Relaxed structures from a DFT study of interstitial N at the coincidence interface of Si-terminated CoSi2(111) with N-terminated WC-type TaN(0001)

They can include metastable forms and reference structures, such as a clean host or a free molecule. Learned potentials proposed many of the starting structures, and made any amorphous part.

A periodic cell (Co35N49Si70Ta36), relaxed in r2SCAN with the first 45 atoms held:
190
Lattice="9.3964 3.255 0 -7.5171 6.51 0 -0.7754 0.2275 25.0582" pbc="T T T"
Ta 1.243 6.477 20.294
Ta -1.62 7.061 20.345
Ta -4.402 7.584 20.32
Ta 0.317 9.251 20.282
Ta 0.34 1.654 20.4
Ta -2.516 2.176 20.389
Ta 5.021 3.206 20.403
Ta 2.19 3.766 20.399
Ta -0.641 4.386 20.411
Ta -3.502 4.877 20.402
Ta -6.312 5.417 20.385
Ta 4.037 5.917 20.4
N -1.221 1.073 21.616
N 5.325 4.849 21.649
N 1.466 8.096 21.562
N -2.223 3.815 21.657
N -5.101 4.271 21.656
N -0.349 6.086 21.668
N -5.903 7.038 21.727
N -1.121 8.677 21.718
N 3.455 2.626 21.77
N 0.604 3.313 21.799
N 2.375 5.402 21.755
N -3.159 6.54 21.75
Si 0.085 7.573 22.545
Si -4.241 7.507 22.83
Si 1.646 4.193 22.98
Si -0.588 0.895 23.198
Si -2.207 4.074 23.346
Si 5.314 4.475 23.313
Si 3.679 7.435 23.266
Co -2.213 6.383 23.612
Co -6.064 6.495 23.664
Co 6.92 2.899 23.793
Co 3.489 3.047 23.754
Co 1.75 6.306 23.801
Co -0.223 3.015 23.899
Co -4.011 3.235 24.411
Si -0.274 5.268 24.539
Si -4.089 5.486 24.519
Si 1.522 8.485 24.531
Si -2.158 1.924 24.7
Si 1.625 2.029 24.684
Si 3.479 5.184 24.723
Si -2.314 8.387 24.719
Si -1.391 6.035 0.981
Si -5.218 6.074 0.986
Si 2.335 6.056 1.028
Si 0.403 9.265 1.043
Si 0.463 2.789 1.101
Si 4.199 2.798 1.088
Si 6.049 5.944 1.454
Co -3.303 4.928 1.694
Co 0.449 4.968 1.774
Co 2.316 8.232 1.757
Co -1.42 1.655 1.886
Co 2.34 1.685 1.856
Co 4.149 4.927 1.928
Co -1.467 8.176 1.862
Si 0.468 0.608 2.624
Si -1.405 3.876 2.619
Si 2.278 3.852 2.648
Si -3.328 7.084 2.605
Si 0.45 7.129 2.562
Si 4.164 7.16 2.612
Si 6.066 3.805 2.688
Si 2.303 1.705 4.149
Si -3.316 4.949 4.073
Si 0.435 4.947 4.1
Si 2.331 8.238 4.097
Si -1.461 1.681 4.176
Si 4.162 4.953 4.202
Si -1.46 8.22 4.154
Co 0.461 7.135 4.827
Co 0.428 0.639 4.928
Co -1.444 3.843 4.905
Co 2.279 3.854 4.949
Co -3.347 7.123 4.883
Co 4.212 7.154 4.893
Co 6.038 3.884 4.969
Si -1.43 6.048 5.512
Si 2.321 6.058 5.626
Si 0.426 9.299 5.625
Si -3.338 2.795 5.734
Si 4.172 2.792 5.714
Si -5.228 6.055 5.681
Si 0.423 2.782 5.76
Si -3.388 7.205 7.146
Si 0.472 7.185 7.1
Si 0.385 0.665 7.218
Si -1.446 3.824 7.176
Si 2.314 3.855 7.212
Si 6.019 3.923 7.246
Si 4.169 7.141 7.167
Co -1.441 6.105 7.742
Co 2.347 6.04 7.92
Co 0.384 9.329 7.912
Co -5.294 6.078 8.023
Co -3.355 2.832 8.148
Co 4.161 2.81 8.088
Co 0.415 2.796 8.212
Si -3.305 5.064 8.341
Si 0.415 5.04 8.426
Si 2.189 8.143 8.73
Si -1.485 8.172 8.697
Si -1.469 1.662 8.83
Si 2.329 1.75 8.834
Si 4.14 4.961 8.869
Si -1.492 5.867 9.985
Si 0.278 9.234 10.098
Si 2.175 5.828 10.192
Si -5.051 6.272 10.211
Si 4.29 2.776 10.369
Si 6.057 5.713 10.389
Si 0.535 2.255 10.498
Co 0.289 4.446 10.521
Co -3.38 4.706 10.454
Co -1.333 7.982 11.038
Co 1.562 7.802 11.097
Co -1.429 1.358 11.223
N -6.25 5.543 11.213
Co 4.089 5.064 11.336
Co 2.671 1.781 11.496
Si -1.653 3.722 11.603
Si -3.136 6.686 11.619
Si 4.183 7.388 11.646
Si 0.097 6.277 11.709
Si 6.045 3.642 12.003
Si 1.773 3.888 12.162
Si -7.344 6.527 12.294
N 5.297 4.782 13.137
N -1.281 8.744 13.106
N -1.187 1.024 13.18
N 3.287 2.665 13.241
N 2.448 5.249 13.189
N 1.57 8.247 13.177
N -2.124 3.797 13.263
N -5.035 4.308 13.32
N -0.322 5.972 13.32
N -3.135 6.452 13.3
N -6.047 7.095 13.282
N 0.651 3.278 13.385
Ta -2.518 2.146 14.505
Ta 4.933 3.205 14.525
Ta 4.064 5.893 14.514
Ta 1.276 6.531 14.513
Ta -1.585 7.073 14.538
Ta -4.439 7.567 14.53
Ta 0.273 9.209 14.534
Ta 0.288 1.661 14.61
Ta -0.625 4.353 14.595
Ta -3.452 4.839 14.552
Ta -6.261 5.395 14.589
Ta 2.186 3.773 14.688
N -1.284 1.085 16.027
N -2.207 3.776 16.028
N -5.022 4.303 16.025
N 5.303 4.86 16.01
N 2.504 5.426 16.041
N -0.318 5.976 16.019
N -3.15 6.49 16.012
N -5.978 7.048 16.05
N 1.552 8.129 16.015
N -1.283 8.675 16.011
N 3.43 2.675 16.059
N 0.605 3.255 16.1
Ta 1.238 6.503 17.438
Ta -1.588 7.043 17.441
Ta 0.292 9.219 17.432
Ta 0.29 1.623 17.489
Ta -2.529 2.165 17.461
Ta 4.997 3.244 17.461
Ta 2.179 3.787 17.504
Ta -0.652 4.338 17.486
Ta -3.466 4.864 17.466
Ta -6.28 5.41 17.463
Ta 4.06 5.952 17.467
Ta -4.403 7.574 17.457
N 1.55 8.13 18.849
N -1.263 1.101 18.887
N 3.443 2.701 18.907
N 0.608 3.266 18.931
N -2.216 3.803 18.923
N -5.043 4.322 18.913
N 5.311 4.862 18.914
N 2.494 5.405 18.895
N -0.341 5.973 18.875
N -3.156 6.49 18.886
N -5.978 7.039 18.902
N -1.269 8.672 18.869

A periodic cell (Co35N49Si70Ta36), relaxed in r2SCAN with the first 45 atoms held:
190
Lattice="9.3964 3.255 0 -7.5171 6.51 0 -0.7754 0.2275 25.0582" pbc="T T T"
Ta 1.243 6.477 20.294
Ta -1.62 7.061 20.345
Ta -4.402 7.584 20.32
Ta 0.317 9.251 20.282
Ta 0.34 1.654 20.4
Ta -2.516 2.176 20.389
Ta 5.021 3.206 20.403
Ta 2.19 3.766 20.399
Ta -0.641 4.386 20.411
Ta -3.502 4.877 20.402
Ta -6.312 5.417 20.385
Ta 4.037 5.917 20.4
N -1.221 1.073 21.616
N 5.325 4.849 21.649
N 1.466 8.096 21.562
N -2.223 3.815 21.657
N -5.101 4.271 21.656
N -0.349 6.086 21.668
N -5.903 7.038 21.727
N -1.121 8.677 21.718
N 3.455 2.626 21.77
N 0.604 3.313 21.799
N 2.375 5.402 21.755
N -3.159 6.54 21.75
Si 0.085 7.573 22.545
Si -4.241 7.507 22.83
Si 1.646 4.193 22.98
Si -0.588 0.895 23.198
Si -2.207 4.074 23.346
Si 5.314 4.475 23.313
Si 3.679 7.435 23.266
Co -2.213 6.383 23.612
Co -6.064 6.495 23.664
Co 6.92 2.899 23.793
Co 3.489 3.047 23.754
Co 1.75 6.306 23.801
Co -0.223 3.015 23.899
Co -4.011 3.235 24.411
Si -0.274 5.268 24.539
Si -4.089 5.486 24.519
Si 1.522 8.485 24.531
Si -2.158 1.924 24.7
Si 1.625 2.029 24.684
Si 3.479 5.184 24.723
Si -2.314 8.387 24.719
Si -1.399 6.017 0.98
Si 2.328 6.037 1.026
Si -5.229 6.056 0.985
Si 0.39 9.245 1.044
Si 0.455 2.766 1.104
Si 4.187 2.779 1.089
Si 6.035 5.913 1.451
Co -3.314 4.901 1.683
Co 0.442 4.948 1.77
Co 2.304 8.212 1.754
Co -1.43 1.627 1.889
Co 2.327 1.659 1.861
Co 4.132 4.903 1.931
Co -1.485 8.15 1.863
Si 0.453 0.577 2.64
Si -1.416 3.851 2.599
Si -3.347 7.05 2.611
Si 0.435 7.106 2.557
Si 4.15 7.134 2.607
Si 2.263 3.823 2.654
Si 6.05 3.775 2.691
Si -3.345 4.901 4.065
Si 0.414 4.911 4.098
Si 2.298 8.189 4.094
Si -1.482 1.623 4.184
Si 2.27 1.656 4.155
Si 4.132 4.898 4.205
Si -1.5 8.166 4.155
Co 0.424 7.099 4.822
Co -1.464 3.802 4.871
Co -3.391 7.063 4.896
Co 4.177 7.103 4.884
Co 0.407 0.567 4.953
Co 2.247 3.805 4.957
Co 6.006 3.817 4.972
Si -1.462 5.997 5.518
Si 2.28 6.011 5.619
Si 0.389 2.715 5.745
Si 4.128 2.726 5.719
Si -5.259 5.989 5.72
Si 6.041 5.995 5.684
Si 0.392 9.247 5.663
Si -1.464 3.774 7.133
Si 0.413 7.125 7.095
Si 0.369 0.557 7.245
Si 2.241 3.769 7.233
Si 5.989 3.807 7.241
Si -3.45 7.125 7.165
Si 4.119 7.068 7.153
Co -1.486 6.064 7.751
Co 2.257 5.994 7.91
Co -3.36 2.771 8.033
Co 0.354 9.234 7.97
Co 4.081 2.701 8.096
Co -5.3 5.953 8.114
Co 0.355 2.709 8.161
Si -3.293 4.973 8.31
Si 0.329 4.976 8.433
Si 4.133 4.925 8.601
Si -1.525 8.12 8.748
Si -1.541 1.576 8.823
Si 2.167 8.107 8.769
Si 2.236 1.584 8.934
Si -1.582 5.822 10.028
Si 2.124 5.897 10.149
Si 0.275 9.129 10.208
Si 5.964 5.66 10.306
Si 0.33 2.252 10.41
Si 4.11 2.411 10.376
Co -3.577 4.683 10.405
Si -5.563 5.831 10.377
Co 0.187 4.489 10.551
N 2.131 4.245 10.812
Co 4.045 4.69 10.792
Co -1.475 7.964 11.094
Co -1.573 1.377 11.217
Co 1.924 7.874 11.164
Co 2.233 1.266 11.422
Si -1.794 3.722 11.542
Si -3.343 6.602 11.573
Si 4.098 6.972 11.622
Si 0.125 6.468 11.662
Si 5.847 3.684 11.963
Si -7.457 6.582 12.256
Si 2.122 3.853 12.428
N -1.302 8.773 13.099
N -1.183 1.054 13.151
N -2.133 3.814 13.233
N -5.03 4.256 13.247
N -6.034 7.073 13.166
N 1.608 8.239 13.15
N 3.288 2.787 13.258
N 0.721 3.323 13.336
N 5.332 4.782 13.256
N -0.26 6.01 13.268
N -3.155 6.48 13.259
N 2.471 5.315 13.361
Ta -2.495 2.161 14.505
Ta -0.615 4.369 14.546
Ta -3.451 4.861 14.515
Ta -6.243 5.404 14.544
Ta 1.275 6.541 14.549
Ta -1.582 7.082 14.497
Ta -4.431 7.592 14.513
Ta 0.287 9.22 14.508
Ta 0.31 1.674 14.573
Ta 4.952 3.217 14.564
Ta 4.073 5.916 14.552
Ta 2.177 3.797 14.799
N -1.268 1.093 16.012
N -2.201 3.791 16.006
N -5.016 4.319 16.017
N 5.321 4.866 16.031
N -0.319 5.983 16.005
N -3.149 6.504 15.988
N -5.966 7.056 16.023
N 1.564 8.149 16.008
N -1.27 8.677 16.002
N 3.443 2.677 16.088
N 0.588 3.257 16.103
N 2.51 5.449 16.093
Ta -6.274 5.42 17.449
Ta 1.238 6.517 17.447
Ta -1.586 7.049 17.43
Ta 0.3 9.228 17.424
Ta 0.294 1.627 17.479
Ta -2.519 2.173 17.458
Ta 5.006 3.249 17.473
Ta 2.18 3.793 17.535
Ta -0.654 4.346 17.475
Ta -3.461 4.873 17.453
Ta 4.07 5.963 17.482
Ta -4.399 7.576 17.452
N 1.554 8.138 18.846
N -1.257 1.104 18.883
N 3.447 2.7 18.912
N 0.604 3.267 18.932
N -2.213 3.809 18.918
N -5.039 4.331 18.911
N 5.318 4.866 18.918
N 2.497 5.413 18.904
N -0.342 5.977 18.872
N -3.154 6.493 18.88
N -5.976 7.042 18.897
N -1.264 8.673 18.867

A slab (Co35N49Si70Ta36), relaxed in r2SCAN with the first 45 atoms held:
190
Lattice="9.3964 3.255 0 -7.5171 6.51 0 0 0 36.38" pbc="T T F"
Ta 7.834 2.741 13.385
Ta 1.243 6.477 13.397
Ta -1.62 7.061 13.447
Ta -4.402 7.584 13.423
Ta 0.34 1.654 13.502
Ta 5.021 3.206 13.506
Ta 2.19 3.766 13.502
Ta -0.641 4.386 13.514
Ta -3.502 4.877 13.504
Ta 6.88 5.431 13.491
Ta 4.037 5.917 13.502
Ta 3.084 8.672 13.487
N -1.221 1.073 14.719
N 1.466 8.096 14.665
N -2.223 3.815 14.759
N 5.325 4.849 14.752
N -0.349 6.086 14.77
N -5.903 7.038 14.83
N 4.295 7.526 14.759
N -1.121 8.677 14.821
N 3.455 2.626 14.873
N 0.604 3.313 14.901
N 2.375 5.402 14.858
N -3.159 6.54 14.853
Si 0.085 7.573 15.648
Si -4.241 7.507 15.932
Si 1.646 4.193 16.083
Si -0.588 0.895 16.301
Si -2.207 4.074 16.448
Si 5.314 4.475 16.415
Si 3.679 7.435 16.369
Co -2.213 6.383 16.715
Co -6.064 6.495 16.767
Co 6.92 2.899 16.895
Co 3.489 3.047 16.857
Co 1.75 6.306 16.904
Co -0.223 3.015 17.001
Co 5.385 6.49 17.513
Si -0.274 5.268 17.642
Si -4.089 5.486 17.621
Si 1.522 8.485 17.634
Si -2.158 1.924 17.802
Si 5.203 1.877 17.822
Si 1.625 2.029 17.787
Si 3.479 5.184 17.825
N 1.542 0.548 6.513
N 6.242 2.172 6.504
N 3.427 2.716 6.516
N 0.609 3.262 6.521
N -2.211 3.803 6.524
N 8.124 4.349 6.513
N 5.307 4.887 6.523
N 2.492 5.427 6.514
N -0.333 5.969 6.507
N -3.156 6.51 6.512
N 4.364 7.598 6.52
N 1.545 8.142 6.5
Ta 3.112 1.078 7.578
Ta 0.295 1.626 7.587
Ta 7.812 2.709 7.565
Ta 4.995 3.249 7.584
Ta 2.177 3.792 7.588
Ta -0.644 4.336 7.591
Ta -3.465 4.875 7.592
Ta 6.874 5.423 7.594
Ta 4.058 5.961 7.593
Ta 1.237 6.503 7.567
Ta -1.587 7.045 7.571
Ta 3.113 8.674 7.578
N 1.546 0.539 9.144
N 6.243 2.166 9.133
N 3.429 2.708 9.148
N 8.127 4.347 9.145
N 2.493 5.413 9.145
N -0.334 5.957 9.137
N -3.154 6.499 9.143
N 1.551 8.132 9.128
N 0.609 3.253 9.155
N -2.212 3.794 9.158
N 5.308 4.878 9.156
N 4.368 7.585 9.152
Ta 7.815 2.714 10.536
Ta 1.236 6.502 10.54
Ta -1.587 7.046 10.549
Ta 3.113 1.078 10.553
Ta 0.297 1.63 10.57
Ta 4.996 3.251 10.568
Ta 2.177 3.79 10.571
Ta -0.647 4.337 10.576
Ta -3.468 4.873 10.576
Ta 6.873 5.427 10.578
Ta 4.056 5.958 10.578
Ta 3.114 8.674 10.558
N 1.54 0.534 12.001
N -1.255 1.105 11.991
N 6.249 2.165 11.976
N 3.439 2.707 12.006
N 0.612 3.267 12.024
N -2.214 3.808 12.03
N 5.311 4.867 12.024
N 2.49 5.401 11.996
N -0.342 5.971 11.979
N -3.158 6.495 11.992
N 4.35 7.582 12.02
N 1.55 8.13 11.952
Si -2.169 6.251 19.149
Si 7.143 2.967 19.212
Si -6 6.289 19.154
Si 1.558 6.269 19.192
Si -0.306 3.006 19.266
Si 3.426 3.009 19.25
Si 5.276 6.149 19.616
Co -4.085 5.133 19.865
Co 1.532 8.437 19.934
Co 1.57 1.895 20.034
Co 5.275 1.87 20.038
Co -0.325 5.186 19.954
Co 3.375 5.133 20.093
Co 7.21 5.126 20.055
Si -0.303 0.81 20.797
Si 5.298 4.007 20.846
Si -2.177 4.092 20.785
Si 1.505 4.061 20.818
Si -4.101 7.287 20.798
Si -0.331 7.335 20.781
Si 3.384 7.36 20.783
Si 1.544 1.895 22.339
Si 5.299 1.879 22.343
Si -4.09 5.151 22.259
Si -0.333 5.164 22.296
Si 1.539 8.411 22.287
Si 3.409 5.144 22.373
Si 7.182 5.142 22.357
Co -0.341 0.8 23.092
Co -2.211 4.077 23.071
Co 1.524 4.071 23.11
Co 5.295 4.056 23.113
Co -4.096 7.298 23.087
Co -0.327 7.319 23.08
Co 3.426 7.335 23.065
Si -5.978 6.232 23.845
Si 5.307 6.242 23.823
Si -0.343 2.975 23.854
Si 3.408 2.968 23.86
Si 7.178 2.966 23.864
Si -2.212 6.232 23.853
Si 1.548 6.249 23.861
Si -0.357 0.777 25.386
Si 5.308 4.044 25.387
Si -2.183 4.052 25.385
Si 1.546 4.101 25.405
Si -4.101 7.344 25.387
Si -0.355 7.299 25.386
Si 3.451 7.317 25.369
Co 5.344 6.191 26.121
Co 7.13 2.93 26.176
Co -0.297 2.96 26.157
Co 3.425 3.038 26.173
Co -5.977 6.231 26.151
Co -2.236 6.225 26.167
Co 1.544 6.278 26.176
Si 1.589 1.9 26.923
Si -4.088 5.103 26.895
Si 7.249 5.099 26.901
Si -0.333 5.15 26.93
Si 3.423 5.245 26.94
Si 5.216 1.85 26.963
Si 1.513 8.435 26.957
Si 3.465 3.279 28.439
Si 5.503 6.055 28.389
Si -5.997 6.24 28.386
Si 6.926 2.841 28.454
Si -0.173 2.947 28.459
Si -2.307 6.142 28.501
Si 1.518 6.359 28.495
Co 1.85 1.933 29.245
Co -4.112 4.847 29.162
Co 7.374 4.923 29.219
Co -0.323 5.146 29.195
Co 4.949 1.796 29.329
Co 3.516 5.499 29.29
Co 1.392 8.603 29.271
Si -2.074 3.89 29.78
Si 1.631 4.198 29.875
Si -0.471 7.312 29.894
Si -0.011 0.946 30
Si 5.303 4.078 29.972
Si -4.292 6.945 30.239
Si 3.25 7.684 30.279
N -4.829 5.438 30.896

A slab (Co35N48Si70Ta36), relaxed in r2SCAN with the first 45 atoms held:
189
Lattice="9.3964 3.255 0 -7.5171 6.51 0 0 0 36.38" pbc="T T F"
Ta 7.834 2.741 13.385
Ta 1.243 6.477 13.397
Ta -1.62 7.061 13.447
Ta -4.402 7.584 13.423
Ta 0.34 1.654 13.502
Ta 5.021 3.206 13.506
Ta 2.19 3.766 13.502
Ta -0.641 4.386 13.514
Ta -3.502 4.877 13.504
Ta 6.88 5.431 13.491
Ta 4.037 5.917 13.502
Ta 3.084 8.672 13.487
N -1.221 1.073 14.719
N 1.466 8.096 14.665
N -2.223 3.815 14.759
N 5.325 4.849 14.752
N -0.349 6.086 14.77
N -5.903 7.038 14.83
N 4.295 7.526 14.759
N -1.121 8.677 14.821
N 3.455 2.626 14.873
N 0.604 3.313 14.901
N 2.375 5.402 14.858
N -3.159 6.54 14.853
Si 0.085 7.573 15.648
Si -4.241 7.507 15.932
Si 1.646 4.193 16.083
Si -0.588 0.895 16.301
Si -2.207 4.074 16.448
Si 5.314 4.475 16.415
Si 3.679 7.435 16.369
Co -2.213 6.383 16.715
Co -6.064 6.495 16.767
Co 6.92 2.899 16.895
Co 3.489 3.047 16.857
Co 1.75 6.306 16.904
Co -0.223 3.015 17.001
Co 5.385 6.49 17.513
Si -0.274 5.268 17.642
Si -4.089 5.486 17.621
Si 1.522 8.485 17.634
Si -2.158 1.924 17.802
Si 5.203 1.877 17.822
Si 1.625 2.029 17.787
Si 3.479 5.184 17.825
N 1.542 0.548 6.513
N 6.242 2.172 6.504
N 3.427 2.716 6.516
N 0.609 3.262 6.521
N -2.212 3.804 6.524
N 8.124 4.349 6.513
N 5.307 4.886 6.523
N 2.491 5.428 6.514
N -0.333 5.969 6.507
N -3.156 6.51 6.512
N 4.364 7.598 6.519
N 1.545 8.143 6.5
Ta 3.112 1.079 7.578
Ta 0.295 1.626 7.587
Ta 7.812 2.71 7.564
Ta 4.995 3.249 7.584
Ta 2.177 3.793 7.587
Ta -0.644 4.336 7.591
Ta -3.465 4.875 7.593
Ta 6.874 5.423 7.594
Ta 4.058 5.961 7.593
Ta 1.237 6.504 7.567
Ta -1.587 7.045 7.571
Ta 3.113 8.674 7.578
N 1.546 0.539 9.144
N 6.243 2.166 9.133
N 3.429 2.708 9.148
N 8.127 4.347 9.145
N 2.493 5.413 9.145
N -0.334 5.957 9.137
N -3.154 6.5 9.143
N 1.551 8.132 9.128
N 0.609 3.253 9.154
N -2.212 3.794 9.158
N 5.308 4.878 9.156
N 4.368 7.585 9.152
Ta 7.815 2.714 10.536
Ta 1.236 6.502 10.54
Ta -1.587 7.046 10.549
Ta 3.113 1.078 10.553
Ta 0.297 1.63 10.57
Ta 4.996 3.251 10.568
Ta 2.177 3.79 10.571
Ta -0.647 4.336 10.576
Ta -3.468 4.873 10.576
Ta 6.873 5.427 10.578
Ta 4.056 5.958 10.578
Ta 3.114 8.673 10.558
N 1.54 0.534 12.001
N -1.255 1.105 11.991
N 6.249 2.165 11.976
N 3.439 2.707 12.006
N 0.612 3.267 12.024
N -2.214 3.808 12.03
N 5.311 4.867 12.024
N 2.49 5.401 11.996
N -0.342 5.971 11.979
N -3.158 6.495 11.992
N 4.35 7.582 12.02
N 1.55 8.13 11.952
Si -2.169 6.256 19.149
Si 7.143 2.972 19.212
Si -5.999 6.294 19.156
Si 1.558 6.276 19.193
Si -0.305 3.014 19.265
Si 3.427 3.016 19.25
Si 5.278 6.157 19.616
Co -4.085 5.14 19.866
Co 1.533 8.444 19.935
Co 1.571 1.904 20.034
Co 5.274 1.876 20.038
Co -0.326 5.194 19.954
Co 3.375 5.144 20.092
Co 7.212 5.133 20.053
Si -0.301 0.819 20.797
Si 5.299 4.017 20.842
Si -2.177 4.099 20.785
Si 1.504 4.072 20.815
Si -4.103 7.293 20.794
Si -0.331 7.344 20.78
Si 3.385 7.369 20.788
Si 1.546 1.909 22.34
Si 5.298 1.892 22.342
Si -4.089 5.16 22.262
Si -0.334 5.176 22.295
Si 1.542 8.425 22.29
Si 3.41 5.162 22.373
Si 7.186 5.156 22.355
Co -0.335 0.816 23.092
Co -2.208 4.087 23.07
Co 1.525 4.088 23.106
Co 5.296 4.071 23.105
Co -4.098 7.308 23.084
Co -0.329 7.331 23.077
Co 3.428 7.352 23.075
Si 3.41 2.981 23.843
Si 7.181 2.983 23.846
Si 5.308 6.256 23.834
Si -0.338 2.989 23.864
Si -5.978 6.248 23.87
Si -2.212 6.243 23.852
Si 1.547 6.266 23.863
Si -0.343 0.797 25.388
Si -2.172 4.058 25.381
Si 1.542 4.129 25.4
Si 5.305 4.077 25.379
Si -0.37 7.312 25.383
Si 3.456 7.345 25.379
Si -4.113 7.357 25.384
Co 7.138 2.956 26.144
Co 3.415 3.054 26.142
Co 5.36 6.226 26.138
Co -0.285 2.974 26.177
Co -2.254 6.217 26.168
Co -5.971 6.252 26.192
Co 1.539 6.309 26.177
Si -2.139 1.861 26.903
Si 5.225 1.868 26.907
Si -0.333 5.165 26.922
Si 3.427 5.256 26.904
Si 1.602 1.919 26.966
Si -4.11 5.112 26.954
Si 1.512 8.466 26.966
Si 6.922 2.882 28.403
Si 3.46 3.279 28.401
Si 5.537 6.077 28.401
Si -0.192 2.974 28.49
Si -2.3 6.142 28.483
Si -5.97 6.251 28.472
Si 1.499 6.384 28.489
Co 4.999 1.844 29.227
Co 7.396 4.932 29.224
Co -0.332 5.167 29.188
Co 3.526 5.465 29.225
Co 1.875 1.959 29.284
Co -4.21 4.859 29.271
Co 1.343 8.679 29.284
Si -2.138 3.948 29.858
Si 5.304 4.08 29.942
Si 1.628 4.214 29.865
Si -0.487 7.339 29.864
Si 0.008 0.991 30.032
Si -4.114 6.958 30.026
Si 3.116 7.544 30.027

A slab (Co35N49Si70Ta36), relaxed in r2SCAN with the first 45 atoms held:
190
Lattice="9.3964 3.255 0 -7.5171 6.51 0 0 0 36.38" pbc="T T F"
Ta 7.834 2.741 13.385
Ta 1.243 6.477 13.397
Ta -1.62 7.061 13.447
Ta -4.402 7.584 13.423
Ta 0.34 1.654 13.502
Ta 5.021 3.206 13.506
Ta 2.19 3.766 13.502
Ta -0.641 4.386 13.514
Ta -3.502 4.877 13.504
Ta 6.88 5.431 13.491
Ta 4.037 5.917 13.502
Ta 3.084 8.672 13.487
N -1.221 1.073 14.719
N 1.466 8.096 14.665
N -2.223 3.815 14.759
N 5.325 4.849 14.752
N -0.349 6.086 14.77
N -5.903 7.038 14.83
N 4.295 7.526 14.759
N -1.121 8.677 14.821
N 3.455 2.626 14.873
N 0.604 3.313 14.901
N 2.375 5.402 14.858
N -3.159 6.54 14.853
Si 0.085 7.573 15.648
Si -4.241 7.507 15.932
Si 1.646 4.193 16.083
Si -0.588 0.895 16.301
Si -2.207 4.074 16.448
Si 5.314 4.475 16.415
Si 3.679 7.435 16.369
Co -2.213 6.383 16.715
Co -6.064 6.495 16.767
Co 6.92 2.899 16.895
Co 3.489 3.047 16.857
Co 1.75 6.306 16.904
Co -0.223 3.015 17.001
Co 5.385 6.49 17.513
Si -0.274 5.268 17.642
Si -4.089 5.486 17.621
Si 1.522 8.485 17.634
Si -2.158 1.924 17.802
Si 5.203 1.877 17.822
Si 1.625 2.029 17.787
Si 3.479 5.184 17.825
N -2.264 3.784 3.45
N -2.239 3.804 4.542
N 1.521 0.562 6.501
N 3.424 2.712 6.51
N 0.575 3.298 6.521
N -4.987 4.364 6.52
N 8.078 4.371 6.512
N 5.358 4.888 6.522
N 2.516 5.434 6.503
N -0.331 5.913 6.509
N -3.178 6.458 6.513
N 1.546 8.14 6.494
N -1.28 8.653 6.493
Ta 0.267 1.649 7.547
Ta -1.595 7.012 7.533
Ta 7.802 2.717 7.554
Ta 5.001 3.252 7.573
Ta 2.165 3.801 7.575
Ta 4.088 5.972 7.554
Ta 1.232 6.495 7.558
Ta -4.408 7.577 7.567
Ta 3.125 8.677 7.565
Ta -0.649 4.338 7.67
Ta -3.459 4.873 7.671
Ta 6.871 5.423 7.672
N 1.545 0.54 9.133
N 6.242 2.165 9.123
N 3.428 2.708 9.133
N 8.117 4.345 9.149
N 2.493 5.415 9.135
N -0.328 5.949 9.143
N -3.164 6.494 9.148
N 1.55 8.132 9.113
N 0.609 3.264 9.159
N -2.212 3.795 9.181
N 5.317 4.873 9.159
N 4.372 7.595 9.155
Ta 3.111 1.08 10.549
Ta 7.814 2.711 10.532
Ta 1.238 6.503 10.536
Ta -1.587 7.046 10.545
Ta 0.297 1.629 10.566
Ta 4.995 3.249 10.563
Ta 2.179 3.791 10.566
Ta -0.648 4.336 10.59
Ta -3.468 4.872 10.59
Ta 6.873 5.428 10.591
Ta 4.055 5.958 10.573
Ta 3.112 8.675 10.553
N 1.54 0.534 11.998
N -1.252 1.103 11.99
N 6.249 2.165 11.973
N 3.439 2.707 12.005
N 0.615 3.265 12.024
N -2.214 3.808 12.039
N 5.309 4.865 12.024
N 2.49 5.401 11.993
N -0.341 5.974 11.979
N -3.158 6.498 11.992
N 4.347 7.581 12.02
N 1.55 8.13 11.951
Si -2.169 6.251 19.149
Si 3.427 3.01 19.249
Si 7.142 2.967 19.21
Si -6 6.288 19.152
Si 1.558 6.269 19.192
Si -0.305 3.005 19.265
Si 5.275 6.144 19.614
Co -4.085 5.129 19.862
Co 1.533 8.438 19.932
Co 1.573 1.893 20.031
Co 5.275 1.871 20.04
Co -0.325 5.186 19.956
Co 3.374 5.134 20.096
Co 7.21 5.125 20.057
Si -0.3 0.811 20.794
Si -2.176 4.09 20.782
Si 1.505 4.059 20.815
Si -4.1 7.282 20.789
Si -0.33 7.335 20.777
Si 3.384 7.359 20.782
Si 5.299 4.007 20.851
Si 1.547 1.891 22.336
Si 5.299 1.88 22.346
Si -4.093 5.144 22.258
Si -0.334 5.161 22.299
Si 1.54 8.413 22.286
Si 3.41 5.14 22.378
Si 7.18 5.14 22.36
Co -0.336 0.803 23.085
Co -2.219 4.072 23.065
Co 1.526 4.061 23.105
Co 5.295 4.054 23.122
Co -4.097 7.289 23.076
Co -0.323 7.322 23.074
Co 3.424 7.334 23.067
Si -0.35 2.975 23.847
Si -5.98 6.231 23.845
Si -2.207 6.231 23.835
Si 1.547 6.239 23.844
Si 5.299 6.239 23.838
Si 3.409 2.956 23.852
Si 7.184 2.971 23.853
Si -0.338 0.801 25.391
Si -2.215 4.057 25.38
Si 1.541 4.055 25.402
Si 5.301 4.051 25.413
Si -4.094 7.31 25.386
Si -0.332 7.312 25.384
Si 3.422 7.315 25.382
Co -0.339 2.969 26.147
Co -5.974 6.228 26.145
Co -2.212 6.226 26.137
Co 1.545 6.227 26.145
Co 5.302 6.227 26.143
Co 3.418 2.965 26.152
Co 7.184 2.966 26.154
Si 1.541 1.883 26.938
Si 5.302 1.882 26.935
Si -4.092 5.141 26.921
Si -0.334 5.138 26.929
Si 3.423 5.138 26.93
Si 7.181 5.138 26.929
Si 1.548 8.393 26.934
Si -0.337 2.97 28.45
Si -5.975 6.226 28.449
Si -2.215 6.225 28.444
Si 1.545 6.224 28.448
Si 5.301 6.225 28.45
Si 3.42 2.968 28.452
Si 7.182 2.968 28.454
Co 1.541 1.882 29.224
Co 5.302 1.88 29.222
Co -4.093 5.139 29.206
Co -0.335 5.139 29.216
Co 3.424 5.137 29.217
Co 7.179 5.138 29.215
Co 1.545 8.392 29.221
Si -0.339 0.797 29.876
Si -2.215 4.055 29.865
Si 1.543 4.054 29.873
Si 5.302 4.051 29.873
Si -4.095 7.307 29.872
Si -0.335 7.307 29.874
Si 3.425 7.308 29.868
